Relaxed structures from a DFT study of Ag on Co's site at the prismatic ⟨a⟩ edge dislocation in Co (P63/mmc)

They can include metastable forms and reference structures, such as a clean host or a free molecule. Learned potentials proposed many of the starting structures, and made any amorphous part.

The defect in the dipole's cell (AgCo647, net moment 1071.1 μB), relaxed in RPBE with the first 420 atoms held:
648
Lattice="34.2018 0 0 1.196 26.1624 0 0 0 8.156" pbc="T T T"
Co 23.13 1.136 0.001
Co 25.724 1.114 0.001
Co 20.522 1.218 0.001
Co 28.325 1.156 0.001
Co 30.947 1.248 0.001
Co 17.907 1.325 0.001
Co 15.282 1.448 0.001
Co 33.582 1.363 0.001
Co 12.645 1.569 0.001
Co 10.004 1.654 0.001
Co 21.863 3.33 0.001
Co 24.433 3.286 0.001
Co 27.003 3.29 0.001
Co 29.584 3.343 0.001
Co 19.279 3.416 0.001
Co 32.184 3.433 0.001
Co 0.604 3.548 0.001
Co 16.681 3.523 0.001
Co 14.055 3.643 0.001
Co 3.256 3.677 0.001
Co 5.948 3.788 0.001
Co 8.689 3.794 0.001
Co 11.393 3.764 0.001
Co 20.625 5.539 0.001
Co 23.17 5.476 0.001
Co 25.712 5.454 0
Co 28.258 5.478 0
Co 30.814 5.542 0
Co 18.069 5.632 0.001
Co 33.387 5.639 0
Co 15.489 5.74 0.001
Co 1.791 5.756 0
Co 4.462 5.893 0
Co 12.86 5.859 0.001
Co 7.307 5.96 0.001
Co 10.089 5.976 0.001
Co 24.451 7.643 0
Co 26.961 7.641 0
Co 21.945 7.691 0.001
Co 29.471 7.686 0
Co 19.448 7.778 0.001
Co 31.973 7.774 0
Co 16.964 7.889 0.001
Co 34.456 7.896 0.001
Co 14.511 8.026 0.001
Co 2.693 8.055 0.001
Co 12.108 8.194 0.001
Co 5.075 8.252 0.001
Co 7.418 8.374 0.002
Co 9.756 8.363 0.001
Co 25.699 9.824 0
Co 28.177 9.848 0
Co 20.755 9.941 0.001
Co 23.222 9.857 0
Co 30.647 9.928 0
Co 33.101 10.05 0.001
Co 18.301 10.056 0.001
Co 1.332 10.203 0.001
Co 15.864 10.191 0.001
Co 13.442 10.341 0.001
Co 24.464 12.03 0
Co 26.921 12.021 0
Co 22.016 12.106 0.001
Co 29.372 12.085 0
Co 19.579 12.227 0.001
Co 31.811 12.207 0.001
Co 17.148 12.363 0.001
Co 25.688 14.207 0
Co 28.122 14.243 0
Co 23.255 14.27 0
Co 20.83 14.395 0.001
Co 30.55 14.361 0
Co 18.404 14.535 0.001
Co 24.494 16.426 0
Co 26.886 16.402 0
Co 29.284 16.504 0
Co 22.092 16.554 0.001
Co 19.679 16.699 0.001
Co 17.246 16.829 0.001
Co 23.391 18.729 0.001
Co 25.705 18.685 0
Co 28.006 18.699 0
Co 30.348 18.81 0.001
Co 21.021 18.854 0.001
Co 18.587 18.973 0.001
Co 22.736 20.983 0.001
Co 25.505 20.987 0.001
Co 28.481 20.964 0.001
Co 31.164 21.04 0.001
Co 20.099 21.076 0.001
Co 17.513 21.182 0.001
Co 24.211 23.03 0.001
Co 26.966 22.966 0.001
Co 21.553 23.127 0.001
Co 29.68 23.074 0.001
Co 18.925 23.246 0.001
Co 32.335 23.191 0.001
Co 16.319 23.366 0.001
Co 25.616 25.117 0.001
Co 28.252 25.14 0.001
Co 22.968 25.197 0.001
Co 30.901 25.236 0.001
Co 20.338 25.301 0.001
Co 17.711 25.425 0.001
Co 33.546 25.354 0.001
Co 15.089 25.548 0.001
Co 21.805 0.52 2.04
Co 24.421 0.459 2.04
Co 27.035 0.479 2.04
Co 19.189 0.621 2.04
Co 29.657 0.562 2.04
Co 16.566 0.744 2.04
Co 32.291 0.679 2.04
Co 13.939 0.867 2.04
Co 11.309 0.97 2.04
Co 23.138 2.623 2.04
Co 25.718 2.604 2.04
Co 28.304 2.644 2.04
Co 20.552 2.698 2.04
Co 30.901 2.732 2.04
Co 17.96 2.802 2.04
Co 33.513 2.845 2.04
Co 15.352 2.922 2.04
Co 1.942 2.969 2.04
Co 12.724 3.042 2.04
Co 4.597 3.087 2.04
Co 10.064 3.137 2.04
Co 7.308 3.195 2.04
Co 21.884 4.802 2.04
Co 24.435 4.759 2.039
Co 26.988 4.764 2.04
Co 29.547 4.817 2.04
Co 19.329 4.884 2.04
Co 32.116 4.905 2.04
Co 0.498 5.011 2.04
Co 16.766 4.986 2.04
Co 3.113 5.12 2.04
Co 14.178 5.092 2.04
Co 5.794 5.2 2.04
Co 8.76 5.176 2.04
Co 11.54 5.184 2.04
Co 23.183 6.936 2.039
Co 25.704 6.915 2.039
Co 28.227 6.94 2.039
Co 20.671 6.998 2.04
Co 30.746 7.003 2.039
Co 18.172 7.089 2.04
Co 33.251 7.098 2.04
Co 1.523 7.213 2.04
Co 15.695 7.195 2.04
Co 3.937 7.349 2.04
Co 13.263 7.314 2.04
Co 10.896 7.438 2.04
Co 6.281 7.463 2.041
Co 8.582 7.479 2.041
Co 21.96 9.141 2.04
Co 24.448 9.093 2.039
Co 26.944 9.091 2.039
Co 29.437 9.137 2.039
Co 19.489 9.227 2.04
Co 31.914 9.225 2.04
Co 17.037 9.339 2.04
Co 34.367 9.346 2.04
Co 2.593 9.495 2.04
Co 14.605 9.47 2.04
Co 12.192 9.616 2.04
Co 23.212 11.297 2.04
Co 25.688 11.263 2.039
Co 28.169 11.288 2.039
Co 20.752 11.383 2.04
Co 30.635 11.369 2.039
Co 18.31 11.501 2.04
Co 33.081 11.494 2.04
Co 15.879 11.634 2.04
Co 26.918 13.445 2.039
Co 21.997 13.539 2.04
Co 24.45 13.456 2.039
Co 29.378 13.515 2.039
Co 31.818 13.644 2.04
Co 19.564 13.668 2.04
Co 17.136 13.806 2.04
Co 25.687 15.6 2.039
Co 28.112 15.644 2.039
Co 23.259 15.68 2.039
Co 20.842 15.829 2.04
Co 30.534 15.785 2.04
Co 18.42 15.979 2.04
Co 24.53 17.805 2.039
Co 26.868 17.79 2.039
Co 29.211 17.906 2.04
Co 22.177 17.977 2.04
Co 19.773 18.144 2.04
Co 24.181 20.189 2.04
Co 26.966 20.205 2.04
Co 21.416 20.31 2.04
Co 29.812 20.266 2.04
Co 18.789 20.428 2.04
Co 22.882 22.404 2.04
Co 25.585 22.369 2.04
Co 28.327 22.375 2.04
Co 20.222 22.526 2.04
Co 31.02 22.483 2.04
Co 17.597 22.646 2.04
Co 24.272 24.513 2.04
Co 26.94 24.482 2.04
Co 21.631 24.599 2.04
Co 29.596 24.552 2.04
Co 18.995 24.721 2.04
Co 32.25 24.669 2.04
Co 16.37 24.843 2.04
Co 23.13 1.136 4.079
Co 25.724 1.114 4.079
Co 20.522 1.218 4.079
Co 28.325 1.156 4.079
Co 30.947 1.248 4.079
Co 17.907 1.325 4.079
Co 15.282 1.448 4.079
Co 33.582 1.363 4.079
Co 12.645 1.569 4.079
Co 10.004 1.654 4.079
Co 21.863 3.33 4.079
Co 24.433 3.286 4.079
Co 27.003 3.29 4.079
Co 29.584 3.343 4.079
Co 19.279 3.416 4.079
Co 32.184 3.433 4.079
Co 0.604 3.548 4.078
Co 16.681 3.523 4.079
Co 14.055 3.643 4.079
Co 3.256 3.677 4.079
Co 5.948 3.788 4.079
Co 8.689 3.794 4.079
Co 11.393 3.764 4.079
Co 20.625 5.539 4.079
Co 23.17 5.476 4.079
Co 25.712 5.454 4.078
Co 28.258 5.478 4.078
Co 30.814 5.542 4.078
Co 18.069 5.632 4.079
Co 33.387 5.639 4.078
Co 15.489 5.74 4.079
Co 1.791 5.756 4.078
Co 4.462 5.893 4.078
Co 12.86 5.859 4.079
Co 7.307 5.96 4.079
Co 10.089 5.976 4.079
Co 24.451 7.643 4.078
Co 26.961 7.641 4.078
Co 21.945 7.691 4.079
Co 29.471 7.686 4.078
Co 19.448 7.778 4.079
Co 31.973 7.774 4.078
Co 16.964 7.889 4.079
Co 34.456 7.897 4.079
Co 14.511 8.026 4.079
Co 2.693 8.055 4.079
Co 12.108 8.194 4.079
Co 5.075 8.252 4.079
Co 7.418 8.374 4.08
Co 9.756 8.363 4.079
Co 25.699 9.824 4.078
Co 28.177 9.848 4.078
Co 20.755 9.941 4.079
Co 23.222 9.857 4.078
Co 30.647 9.928 4.078
Co 33.101 10.05 4.079
Co 18.301 10.056 4.079
Co 1.332 10.203 4.079
Co 15.864 10.191 4.079
Co 13.442 10.341 4.079
Co 24.464 12.03 4.078
Co 26.921 12.021 4.078
Co 22.016 12.106 4.079
Co 29.372 12.085 4.078
Co 19.579 12.227 4.079
Co 31.811 12.207 4.079
Co 17.148 12.363 4.079
Co 25.688 14.207 4.078
Co 28.122 14.243 4.078
Co 23.255 14.27 4.078
Co 20.83 14.395 4.079
Co 30.55 14.361 4.078
Co 18.404 14.535 4.079
Co 24.494 16.426 4.078
Co 26.886 16.402 4.078
Co 29.284 16.504 4.078
Co 22.092 16.554 4.079
Co 19.679 16.699 4.079
Co 17.246 16.829 4.079
Co 23.391 18.729 4.079
Co 25.705 18.685 4.078
Co 28.006 18.699 4.078
Co 30.348 18.81 4.079
Co 21.021 18.854 4.079
Co 18.587 18.973 4.079
Co 22.736 20.983 4.079
Co 25.505 20.987 4.079
Co 28.481 20.964 4.079
Co 31.164 21.04 4.079
Co 20.099 21.076 4.079
Co 17.513 21.182 4.079
Co 24.211 23.03 4.079
Co 26.966 22.966 4.079
Co 21.553 23.127 4.079
Co 29.68 23.074 4.079
Co 18.925 23.246 4.079
Co 32.335 23.191 4.079
Co 16.319 23.366 4.079
Co 25.616 25.117 4.079
Co 28.252 25.14 4.079
Co 22.968 25.197 4.079
Co 30.901 25.236 4.079
Co 20.338 25.301 4.079
Co 17.711 25.425 4.079
Co 33.546 25.354 4.079
Co 15.089 25.548 4.079
Co 21.805 0.52 6.118
Co 24.421 0.459 6.118
Co 27.035 0.479 6.118
Co 19.189 0.621 6.118
Co 29.657 0.562 6.118
Co 16.566 0.744 6.118
Co 32.291 0.679 6.118
Co 13.939 0.867 6.118
Co 11.309 0.97 6.118
Co 23.138 2.623 6.118
Co 25.718 2.604 6.118
Co 28.304 2.644 6.118
Co 20.552 2.698 6.118
Co 30.901 2.732 6.118
Co 17.96 2.802 6.118
Co 33.513 2.845 6.118
Co 15.352 2.922 6.118
Co 1.942 2.969 6.118
Co 12.724 3.042 6.118
Co 4.597 3.087 6.118
Co 10.064 3.137 6.118
Co 7.308 3.195 6.118
Co 21.884 4.802 6.118
Co 24.435 4.759 6.117
Co 26.988 4.764 6.118
Co 29.547 4.817 6.118
Co 19.329 4.884 6.118
Co 32.116 4.905 6.118
Co 0.498 5.011 6.118
Co 16.766 4.986 6.118
Co 3.113 5.12 6.118
Co 14.178 5.092 6.118
Co 5.794 5.2 6.118
Co 8.76 5.176 6.118
Co 11.54 5.184 6.118
Co 23.183 6.936 6.117
Co 25.704 6.915 6.117
Co 28.227 6.94 6.117
Co 20.671 6.998 6.118
Co 30.746 7.003 6.117
Co 18.172 7.089 6.118
Co 33.251 7.098 6.118
Co 1.523 7.213 6.118
Co 15.695 7.195 6.118
Co 3.937 7.349 6.118
Co 13.263 7.314 6.118
Co 10.896 7.438 6.118
Co 6.281 7.463 6.119
Co 8.582 7.479 6.119
Co 21.96 9.141 6.118
Co 24.448 9.093 6.117
Co 26.944 9.091 6.117
Co 29.437 9.137 6.117
Co 19.489 9.227 6.118
Co 31.914 9.225 6.118
Co 17.037 9.339 6.118
Co 34.367 9.346 6.118
Co 2.593 9.495 6.118
Co 14.605 9.47 6.118
Co 12.192 9.616 6.118
Co 23.212 11.297 6.118
Co 25.688 11.263 6.117
Co 28.169 11.288 6.117
Co 20.752 11.383 6.118
Co 30.635 11.369 6.117
Co 18.31 11.501 6.118
Co 33.081 11.494 6.118
Co 15.879 11.634 6.118
Co 26.918 13.445 6.117
Co 21.997 13.539 6.118
Co 24.45 13.456 6.117
Co 29.378 13.515 6.117
Co 31.818 13.644 6.118
Co 19.564 13.668 6.118
Co 17.136 13.806 6.118
Co 25.687 15.6 6.117
Co 28.112 15.644 6.117
Co 23.259 15.68 6.117
Co 20.842 15.829 6.118
Co 30.534 15.785 6.118
Co 18.42 15.979 6.118
Co 24.53 17.805 6.117
Co 26.868 17.79 6.117
Co 29.211 17.906 6.117
Co 22.177 17.977 6.118
Co 19.773 18.144 6.118
Co 24.181 20.189 6.118
Co 26.966 20.205 6.118
Co 21.416 20.31 6.118
Co 29.812 20.266 6.118
Co 18.789 20.428 6.118
Co 22.882 22.404 6.118
Co 25.585 22.369 6.118
Co 28.327 22.375 6.118
Co 20.222 22.526 6.118
Co 31.02 22.483 6.118
Co 17.597 22.646 6.118
Co 24.272 24.513 6.118
Co 26.94 24.482 6.118
Co 21.631 24.599 6.118
Co 29.596 24.552 6.118
Co 18.995 24.721 6.118
Co 32.25 24.669 6.118
Co 16.37 24.843 6.118
Co 2.026 1.492 0.001
Co 4.68 1.609 0.001
Co 7.336 1.68 0.001
Co 3.749 10.37 0.002
Co 6.171 10.511 0.002
Co 11.026 10.485 0.002
Co 8.598 10.559 0.002
Co 34.239 12.358 0.001
Co 2.464 12.512 0.002
Co 14.721 12.501 0.001
Co 4.903 12.636 0.002
Co 12.287 12.626 0.002
Co 7.365 12.706 0.004
Co 9.835 12.7 0.002
Co 32.973 14.515 0.001
Co 1.201 14.664 0.001
Co 15.974 14.667 0.001
Co 3.646 14.789 0.003
Co 13.532 14.784 0.001
Co 6.109 14.853 0.005
Co 8.598 14.881 0.005
Co 11.072 14.867 0.003
Co 31.69 16.663 0.001
Co 34.115 16.812 0.002
Co 2.366 16.935 0.003
Co 14.797 16.939 0.002
Co 12.325 17.025 0.002
Co 32.755 18.947 0.002
Co 1.019 19.064 0.002
Co 16.114 19.08 0.002
Co 3.512 19.164 0.006
Co 11.121 19.235 0.006
Co 13.621 19.171 0.002
Co 33.774 21.151 0.001
Co 2.149 21.262 0.004
Co 14.957 21.286 0.002
Co 4.71 21.36 0.007
Co 9.865 21.422 0.007
Co 12.409 21.371 0.004
Co 34.959 23.319 0.001
Co 3.366 23.438 0.002
Co 5.972 23.519 0.003
Co 13.733 23.473 0.002
Co 8.562 23.561 0.003
Co 11.151 23.551 0.002
Co 1.981 25.485 0.002
Co 4.618 25.601 0.001
Co 7.243 25.684 0.001
Co 9.858 25.707 0.001
Co 12.477 25.65 0.002
Co 7.338 17.025 0.065
Co 6.007 19.247 0.066
Co 8.623 19.273 0.065
Co 0.729 0.808 2.04
Co 3.376 0.926 2.04
Co 6.025 1.022 2.04
Co 8.662 1.049 2.04
Co 5 9.653 2.04
Co 9.791 9.739 2.04
Co 7.399 9.758 2.041
Co 1.308 11.643 2.04
Co 3.731 11.795 2.041
Co 13.455 11.773 2.04
Co 6.16 11.913 2.041
Co 11.031 11.894 2.04
Co 8.597 11.952 2.041
Co 34.244 13.799 2.04
Co 14.707 13.941 2.04
Co 2.469 13.951 2.041
Co 4.906 14.067 2.041
Co 7.362 14.134 2.041
Co 9.824 14.127 2.041
Co 12.27 14.06 2.04
Co 32.95 15.954 2.04
Co 1.179 16.107 2.041
Co 15.984 16.111 2.04
Co 3.632 16.231 2.041
Co 13.532 16.225 2.04
Co 6.093 16.301 2.041
Co 8.595 16.328 2.041
Co 11.064 16.307 2.041
Co 31.588 18.102 2.04
Co 17.321 18.278 2.04
Co 34.022 18.261 2.041
Co 2.296 18.385 2.041
Co 14.84 18.388 2.04
Co 4.792 18.469 2.041
Co 7.32 18.524 2.041
Co 9.848 18.516 2.041
Co 12.348 18.473 2.041
Co 32.483 20.403 2.04
Co 16.213 20.536 2.04
Co 35.086 20.521 2.041
Co 3.455 20.623 2.041
Co 13.661 20.628 2.04
Co 6.016 20.704 2.041
Co 8.573 20.728 2.041
Co 11.119 20.693 2.041
Co 33.671 22.612 2.04
Co 2.088 22.731 2.041
Co 4.686 22.829 2.041
Co 12.421 22.84 2.04
Co 15.001 22.752 2.04
Co 7.276 22.876 2.041
Co 9.852 22.889 2.041
Co 34.894 24.799 2.04
Co 3.326 24.918 2.04
Co 5.951 25.009 2.041
Co 11.15 25.034 2.04
Co 13.758 24.952 2.04
Co 8.555 25.053 2.04
Co 7.337 17.026 4.018
Co 6.006 19.247 4.018
Co 8.624 19.274 4.018
Co 2.026 1.492 4.079
Co 4.68 1.609 4.079
Co 7.336 1.68 4.079
Co 3.749 10.37 4.079
Co 6.171 10.511 4.08
Co 11.026 10.485 4.079
Co 8.598 10.559 4.079
Co 34.239 12.358 4.079
Co 2.464 12.512 4.079
Co 14.721 12.501 4.079
Co 4.903 12.636 4.08
Co 12.287 12.626 4.079
Co 7.365 12.706 4.078
Co 9.835 12.7 4.08
Co 32.973 14.515 4.079
Co 1.201 14.664 4.08
Co 15.974 14.667 4.079
Co 3.646 14.789 4.079
Co 13.532 14.784 4.08
Co 6.109 14.853 4.076
Co 8.598 14.881 4.076
Co 11.072 14.867 4.079
Co 31.69 16.663 4.079
Co 34.115 16.812 4.079
Co 2.366 16.935 4.079
Co 14.797 16.939 4.079
Co 4.841 17.022 4.093
Co 12.325 17.025 4.079
Co 9.837 17.07 4.093
Co 32.755 18.947 4.079
Co 1.019 19.064 4.079
Co 16.114 19.08 4.079
Co 3.512 19.164 4.076
Co 11.12 19.236 4.075
Co 13.621 19.17 4.079
Co 33.774 21.151 4.079
Co 2.149 21.262 4.078
Co 14.957 21.286 4.079
Co 4.71 21.36 4.076
Co 7.291 21.4 4.096
Co 9.865 21.421 4.075
Co 12.409 21.371 4.077
Co 34.959 23.319 4.079
Co 3.366 23.438 4.079
Co 5.973 23.518 4.078
Co 13.733 23.473 4.079
Co 8.562 23.561 4.078
Co 11.151 23.551 4.079
Co 1.981 25.485 4.079
Co 4.618 25.601 4.079
Co 7.243 25.684 4.079
Co 9.858 25.707 4.079
Co 12.477 25.65 4.079
Co 0.728 0.809 6.118
Co 3.375 0.928 6.118
Co 6.025 1.025 6.118
Co 8.662 1.051 6.118
Co 5 9.652 6.118
Co 9.792 9.737 6.118
Co 7.399 9.756 6.119
Co 1.307 11.642 6.118
Co 3.729 11.791 6.118
Co 13.457 11.772 6.118
Co 6.159 11.909 6.119
Co 8.598 11.947 6.119
Co 11.033 11.889 6.118
Co 34.242 13.798 6.118
Co 2.466 13.949 6.119
Co 14.708 13.94 6.118
Co 4.9 14.058 6.119
Co 7.362 14.115 6.119
Co 9.83 14.118 6.119
Co 12.273 14.058 6.118
Co 32.948 15.954 6.118
Co 1.174 16.106 6.119
Co 15.986 16.11 6.118
Co 3.62 16.223 6.119
Co 6.084 16.24 6.119
Co 13.536 16.224 6.118
Co 8.606 16.268 6.119
Co 11.076 16.299 6.119
Co 31.586 18.102 6.118
Co 17.322 18.278 6.118
Co 34.015 18.261 6.118
Co 2.284 18.384 6.119
Co 14.847 18.388 6.118
Co 4.729 18.49 6.119
Ag 7.32 18.529 6.12
Co 9.911 18.535 6.118
Co 12.361 18.473 6.118
Co 32.481 20.403 6.118
Co 16.215 20.536 6.118
Co 35.082 20.523 6.119
Co 3.438 20.631 6.119
Co 13.666 20.629 6.118
Co 5.962 20.747 6.117
Co 11.136 20.702 6.119
Co 8.625 20.775 6.119
Co 33.669 22.613 6.118
Co 2.083 22.735 6.118
Co 4.679 22.841 6.119
Co 12.426 22.844 6.119
Co 15.003 22.753 6.118
Co 7.276 22.893 6.119
Co 9.86 22.902 6.119
Co 34.892 24.801 6.118
Co 3.32 24.925 6.118
Co 5.95 25.014 6.118
Co 11.155 25.041 6.118
Co 13.76 24.953 6.118
Co 8.556 25.058 6.119
Co 4.841 17.022 8.145
Co 9.837 17.07 8.145
Co 7.291 21.4 8.143

The defect in the perfect supercell (AgCo255, net moment 421.9 μB), relaxed in RPBE with the first 38 atoms held:
256
Lattice="20.1267 0 0 10.0633 17.4302 0 0 0 8.156" pbc="T T T"
Co 10.063 1.453 0
Co 10.063 5.81 0
Co 8.805 7.989 0
Co 11.321 7.989 0
Co 15.095 10.168 0
Co 25.159 10.168 0
Co 18.869 12.346 0
Co 21.385 12.346 0
Co 20.127 14.525 0
Co 10.063 2.905 2.039
Co 10.063 7.263 2.039
Co 6.29 9.441 2.039
Co 13.837 9.441 2.039
Co 17.611 11.62 2.039
Co 20.127 11.62 2.039
Co 22.643 11.62 2.039
Co 18.869 13.799 2.039
Co 21.385 13.799 2.039
Co 20.127 15.978 2.039
Co 10.063 1.453 4.078
Co 10.063 5.81 4.078
Co 8.805 7.989 4.078
Co 11.321 7.989 4.078
Co 15.095 10.168 4.078
Co 25.159 10.168 4.078
Co 18.869 12.346 4.078
Co 21.385 12.346 4.078
Co 20.127 14.525 4.078
Co 10.063 2.905 6.117
Co 10.063 7.263 6.117
Co 6.29 9.441 6.117
Co 13.837 9.441 6.117
Co 17.611 11.62 6.117
Co 20.127 11.62 6.117
Co 22.643 11.62 6.117
Co 18.869 13.799 6.117
Co 21.385 13.799 6.117
Co 20.127 15.978 6.117
Co 2.597 1.438 0
Co 5.058 1.454 -0.001
Co 7.56 1.455 0
Co 12.57 1.455 0
Co 15.073 1.455 -0.001
Co 3.792 3.642 -0.001
Co 6.298 3.635 0
Co 8.809 3.634 0
Co 11.32 3.634 0
Co 13.832 3.636 0
Co 16.338 3.642 -0.001
Co 21.414 3.708 0.001
Co 5.039 5.816 0
Co 7.551 5.812 0
Co 12.577 5.813 0
Co 15.09 5.816 0
Co 17.6 5.831 -0.001
Co 20.128 5.838 -0.001
Co 22.657 5.831 -0.001
Co 6.294 7.992 0
Co 13.835 7.991 0
Co 16.348 7.998 0
Co 18.868 8 -0.001
Co 21.389 8 0
Co 23.908 7.998 0
Co 7.55 10.166 0
Co 10.065 10.165 0
Co 12.58 10.165 0
Co 17.611 10.171 0
Co 20.128 10.172 0
Co 22.645 10.172 0
Co 8.807 12.34 0
Co 11.324 12.339 0
Co 13.843 12.337 0
Co 16.356 12.345 0
Co 23.901 12.346 0
Co 26.414 12.337 0
Co 10.065 14.507 -0.001
Co 12.592 14.505 -0.001
Co 15.104 14.519 -0.001
Co 17.616 14.524 0
Co 22.641 14.524 0
Co 25.154 14.519 0
Co 27.665 14.505 -0.001
Co 28.882 16.644 0
Co 13.862 16.692 -0.001
Co 16.365 16.702 0
Co 18.874 16.704 0
Co 21.384 16.705 0
Co 23.893 16.703 0
Co 26.395 16.692 -0.001
Co 3.794 0.718 2.042
Co 6.298 0.723 2.039
Co 8.806 0.724 2.039
Co 11.317 0.725 2.039
Co 13.825 0.724 2.039
Co 16.329 0.718 2.043
Co 2.517 2.906 2.025
Co 5.032 2.904 2.039
Co 7.548 2.904 2.039
Co 12.575 2.905 2.039
Co 15.09 2.905 2.039
Co 17.605 2.906 2.026
Co 3.773 5.085 2.039
Co 6.289 5.083 2.038
Co 8.804 5.083 2.039
Co 11.318 5.084 2.039
Co 13.833 5.084 2.039
Co 16.349 5.085 2.039
Co 18.862 5.106 2.042
Co 21.387 5.105 2.042
Co 5.031 7.264 2.039
Co 7.546 7.261 2.039
Co 12.577 7.262 2.039
Co 15.092 7.264 2.039
Co 17.606 7.272 2.039
Co 20.125 7.275 2.041
Co 22.644 7.272 2.039
Co 8.804 9.439 2.039
Co 11.32 9.44 2.039
Co 16.351 9.444 2.039
Co 18.867 9.447 2.039
Co 21.384 9.447 2.039
Co 23.9 9.443 2.039
Co 7.545 11.617 2.039
Co 10.062 11.617 2.039
Co 12.579 11.617 2.039
Co 15.096 11.617 2.039
Co 25.155 11.617 2.039
Co 8.803 13.795 2.039
Co 11.321 13.795 2.039
Co 13.843 13.79 2.039
Co 16.357 13.794 2.039
Co 23.895 13.795 2.039
Co 26.408 13.79 2.039
Co 10.062 15.973 2.026
Co 12.595 15.961 2.042
Co 15.105 15.97 2.041
Co 17.615 15.974 2.039
Co 22.636 15.975 2.039
Co 25.146 15.971 2.041
Co 27.655 15.961 2.042
Co 1.3 0.7 2.097
Co 18.824 0.7 2.096
Co 20.125 2.954 2.098
Co 2.535 1.459 4.077
Co 5.044 1.454 4.077
Co 7.553 1.455 4.078
Co 12.577 1.455 4.078
Co 15.086 1.455 4.077
Co 17.596 1.46 4.077
Co 20.129 1.454 4.078
Co 3.779 3.635 4.078
Co 6.294 3.634 4.078
Co 8.808 3.633 4.078
Co 11.322 3.633 4.078
Co 13.836 3.635 4.078
Co 16.351 3.635 4.077
Co 18.858 3.645 4.077
Co 21.4 3.645 4.077
Co 5.036 5.813 4.077
Co 7.55 5.812 4.078
Co 12.579 5.812 4.078
Co 15.094 5.813 4.078
Co 17.606 5.82 4.077
Co 20.128 5.82 4.078
Co 22.65 5.82 4.078
Co 6.292 7.991 4.078
Co 13.836 7.99 4.078
Co 16.351 7.993 4.078
Co 18.868 7.995 4.078
Co 21.388 7.995 4.078
Co 23.905 7.993 4.078
Co 7.55 10.168 4.078
Co 10.065 10.167 4.078
Co 12.58 10.167 4.078
Co 17.611 10.17 4.078
Co 20.128 10.17 4.078
Co 22.645 10.17 4.078
Co 8.808 12.344 4.078
Co 11.323 12.344 4.078
Co 13.84 12.343 4.078
Co 16.355 12.346 4.078
Co 23.902 12.347 4.078
Co 26.418 12.343 4.078
Co 10.066 14.522 4.077
Co 12.586 14.516 4.077
Co 15.1 14.522 4.078
Co 17.614 14.525 4.078
Co 22.643 14.525 4.078
Co 25.158 14.523 4.078
Co 27.672 14.517 4.078
Co 11.328 16.687 4.077
Co 13.847 16.7 4.077
Co 16.36 16.704 4.078
Co 18.873 16.704 4.078
Co 21.385 16.705 4.078
Co 23.898 16.705 4.078
Co 26.412 16.701 4.078
Co 28.931 16.688 4.077
Co 1.302 0.699 6.053
Co 3.794 0.718 6.112
Co 6.298 0.723 6.116
Co 8.806 0.724 6.116
Co 11.317 0.725 6.116
Co 13.825 0.724 6.116
Co 16.329 0.719 6.112
Co 18.822 0.7 6.056
Co 2.517 2.906 6.128
Co 5.032 2.904 6.116
Co 7.548 2.904 6.117
Co 12.575 2.905 6.117
Co 15.09 2.905 6.116
Co 17.605 2.906 6.129
Co 20.124 2.955 6.053
Co 3.773 5.085 6.115
Co 6.288 5.083 6.117
Co 8.804 5.083 6.117
Co 11.318 5.084 6.117
Co 13.833 5.084 6.117
Co 16.349 5.085 6.116
Co 18.862 5.106 6.112
Co 21.387 5.106 6.112
Co 5.031 7.264 6.117
Co 7.546 7.261 6.117
Co 12.577 7.262 6.117
Co 15.092 7.264 6.117
Co 17.606 7.272 6.116
Co 20.125 7.275 6.114
Co 22.644 7.272 6.117
Co 8.804 9.439 6.117
Co 11.32 9.44 6.117
Co 16.351 9.444 6.116
Co 18.867 9.447 6.117
Co 21.384 9.447 6.117
Co 23.9 9.443 6.116
Co 7.545 11.617 6.117
Co 10.062 11.617 6.117
Co 12.579 11.617 6.117
Co 15.096 11.617 6.116
Co 25.155 11.617 6.116
Co 8.803 13.795 6.116
Co 11.321 13.795 6.116
Co 13.843 13.79 6.116
Co 16.357 13.794 6.117
Co 23.895 13.795 6.117
Co 26.408 13.79 6.117
Co 10.062 15.972 6.128
Co 12.595 15.961 6.112
Co 15.105 15.97 6.114
Co 17.615 15.974 6.117
Co 22.636 15.975 6.117
Co 25.146 15.97 6.115
Co 27.655 15.961 6.112
Co 17.534 1.44 8.155
Ag 20.13 1.453 8.152
Co 18.844 3.708 8.154
Co 11.377 16.644 8.154
